Relaxed structures: P-3m1 SrMg2As2(10-11) on Fm-3m GeTe(100)

2 cells of SrMg2As2(10-11) on 4 of GeTe(100), with [1-210] along [011]; the film is strained by +1.1% and −4.5% in the plane and +1.1% along its normal. The learned potential PET-MAD placed the film on the substrate, for up to three pairs of terminations. DFT then relaxed up to 6 Å on each side of the interface, with the rest of the substrate held and the rest of the film rigid, and the same atoms of each slab alone.

The interface (24 As, 32 Ge, 24 Mg, 12 Sr and 32 Te atoms), relaxed in r2SCAN+rVV10:
124
Lattice="4.2036 0 0 0 16.8142 0 0 0 56" pbc="T T F"
Te 0.001 4.084 6.997
Te 0.001 8.287 6.997
Te 0.001 12.491 6.997
Te 0.001 16.695 6.997
Ge 2.103 2.269 7.169
Ge 2.103 6.472 7.169
Ge 2.103 10.676 7.169
Ge 2.103 14.879 7.169
Ge 4.2 0.091 9.832
Ge 4.2 4.295 9.832
Ge 4.2 8.499 9.832
Ge 4.2 12.702 9.832
Te 2.103 2.001 9.951
Te 2.103 6.205 9.951
Te 2.103 10.408 9.951
Te 2.103 14.612 9.951
Te 0 0 12.974
Ge 2.102 2.102 12.974
Te 0 4.204 12.974
Ge 2.102 6.305 12.974
Te 0 8.407 12.974
Ge 2.102 10.509 12.974
Te 0 12.611 12.974
Ge 2.102 14.713 12.974
Ge 0 0 15.946
Te 2.102 2.102 15.946
Ge 0 4.204 15.946
Te 2.102 6.305 15.946
Ge 0 8.407 15.946
Te 2.102 10.509 15.946
Ge 0 12.611 15.946
Te 2.102 14.713 15.946
Te 0 0 18.919
Ge 2.102 2.102 18.919
Te 0 4.204 18.919
Ge 2.102 6.305 18.919
Te 0 8.407 18.919
Ge 2.102 10.509 18.919
Te 0 12.611 18.919
Ge 2.102 14.713 18.919
Ge 0 0 21.891
Te 2.102 2.102 21.891
Ge 0 4.204 21.891
Te 2.102 6.305 21.891
Ge 0 8.407 21.891
Te 2.102 10.509 21.891
Ge 0 12.611 21.891
Te 2.102 14.713 21.891
Ge 2.1 2.324 24.748
Te 4.202 4.19 24.838
Ge 2.099 6.431 24.824
Te 4.201 8.347 24.841
Ge 2.098 14.807 24.938
Te 4.201 16.766 24.933
Ge 2.098 10.46 25.021
Te 4.2 12.518 24.979
Te 2.102 2.108 27.629
Ge 4.201 0.241 27.679
Ge 4.198 12.851 27.681
Te 2.101 14.713 27.824
Te 2.103 6.279 27.919
Te 2.103 10.364 27.878
Ge 0 4.401 28.248
Ge 0 8.478 28.55
Mg 0.005 11.28 30.077
Mg 2.105 2.562 30.37
As 0.003 4.025 30.93
Sr 0.004 14.841 30.947
As 2.107 12.495 31.028
Sr 2.105 6.372 31.186
As 0.003 8.739 31.202
As 2.106 0.246 31.502
Mg 2.106 10.115 32.139
Mg 0.004 1.503 32.307
Mg 0.003 4.493 33.594
Mg 2.106 12.945 33.576
As 2.105 5.86 34.341
As 0.004 14.25 34.385
Sr 0.003 8.191 34.597
Sr 2.106 16.541 34.614
As 2.105 10.472 34.809
As 0.004 2.123 34.859
Mg 2.106 3.443 35.625
Mg 0.004 11.851 35.625
Mg 2.105 6.292 36.99
Mg 0.003 14.699 36.99
As 0.004 7.629 37.787
As 2.105 16.036 37.787
Sr 0.004 1.545 38.016
Sr 2.106 9.952 38.016
As 2.106 3.871 38.25
As 0.004 12.278 38.25
Mg 0.004 5.211 39.048
Mg 2.106 13.618 39.048
Mg 0.003 8.059 40.413
Mg 2.105 16.466 40.413
As 0.004 0.99 41.21
As 2.105 9.397 41.21
Sr 2.106 3.312 41.439
Sr 0.004 11.719 41.439
As 0.004 5.639 41.674
As 2.106 14.046 41.674
Mg 2.106 6.979 42.472
Mg 0.004 15.386 42.472
Mg 0.003 1.42 43.837
Mg 2.105 9.827 43.837
As 2.105 2.767 44.586
As 0.004 11.174 44.586
Sr 0.004 5.089 44.847
Sr 2.105 13.496 44.847
As 2.105 7.429 45.117
As 0.004 15.836 45.117
Mg 2.106 0.387 45.905
Mg 0.004 8.794 45.905
Mg 2.108 3.285 47.176
Mg 0.006 11.692 47.176
As 0.006 4.558 48.065
As 2.108 12.966 48.065
Sr 2.108 6.836 48.273
Sr 0.006 15.243 48.273
As 2.109 0.791 48.545
As 0.007 9.198 48.545
Mg 0.006 2.151 49.039
Mg 2.108 10.558 49.039

The strained slab of P-3m1 SrMg2As2(10-11) alone (24 As, 24 Mg and 12 Sr atoms), relaxed in r2SCAN+rVV10:
60
Lattice="4.2036 0 0 0 16.8142 0 0 0 32" pbc="T T F"
Mg 2.102 2.704 6.69
Mg 0.002 11.11 6.691
As 0.002 4.066 7.185
As 2.104 12.472 7.186
Sr 2.103 6.425 7.455
Sr 0.001 14.831 7.455
As 2.104 0.294 7.666
As 0.002 8.701 7.666
Mg 0.002 1.567 8.556
Mg 2.104 9.976 8.555
Mg 0.004 4.463 9.824
Mg 2.105 12.871 9.826
As 2.105 5.828 10.615
As 0.003 14.236 10.615
Sr 0.004 8.166 10.881
Sr 2.104 16.573 10.882
As 0.005 2.082 11.145
As 2.106 10.49 11.144
Mg 2.107 3.429 11.895
Mg 0.005 11.836 11.895
Mg 2.106 6.277 13.261
Mg 0.004 14.685 13.261
As 0.005 7.615 14.057
As 2.107 16.022 14.057
Sr 0.005 1.53 14.286
Sr 2.107 9.937 14.286
As 2.107 3.857 14.521
As 0.005 12.264 14.521
Mg 0.005 5.197 15.319
Mg 2.107 13.604 15.319
Mg 0.004 8.045 16.684
Mg 2.106 16.452 16.684
As 0.005 0.975 17.481
As 2.107 9.382 17.481
Sr 2.107 3.298 17.71
Sr 0.005 11.705 17.71
As 0.005 5.625 17.945
As 2.107 14.032 17.945
Mg 2.107 6.964 18.743
Mg 0.005 15.371 18.743
Mg 0.004 1.405 20.108
Mg 2.106 9.812 20.108
As 2.107 2.753 20.857
As 0.005 11.16 20.857
Sr 0.005 5.074 21.118
Sr 2.107 13.481 21.118
As 2.106 7.414 21.388
As 0.005 15.821 21.388
Mg 2.107 0.372 22.176
Mg 0.006 8.779 22.176
Mg 2.109 3.271 23.447
Mg 0.007 11.678 23.447
As 0.007 4.544 24.336
As 2.109 12.951 24.336
Sr 2.109 6.822 24.544
Sr 0.007 15.229 24.544
As 2.11 0.776 24.816
As 0.008 9.184 24.816
Mg 0.008 2.137 25.31
Mg 2.109 10.544 25.31
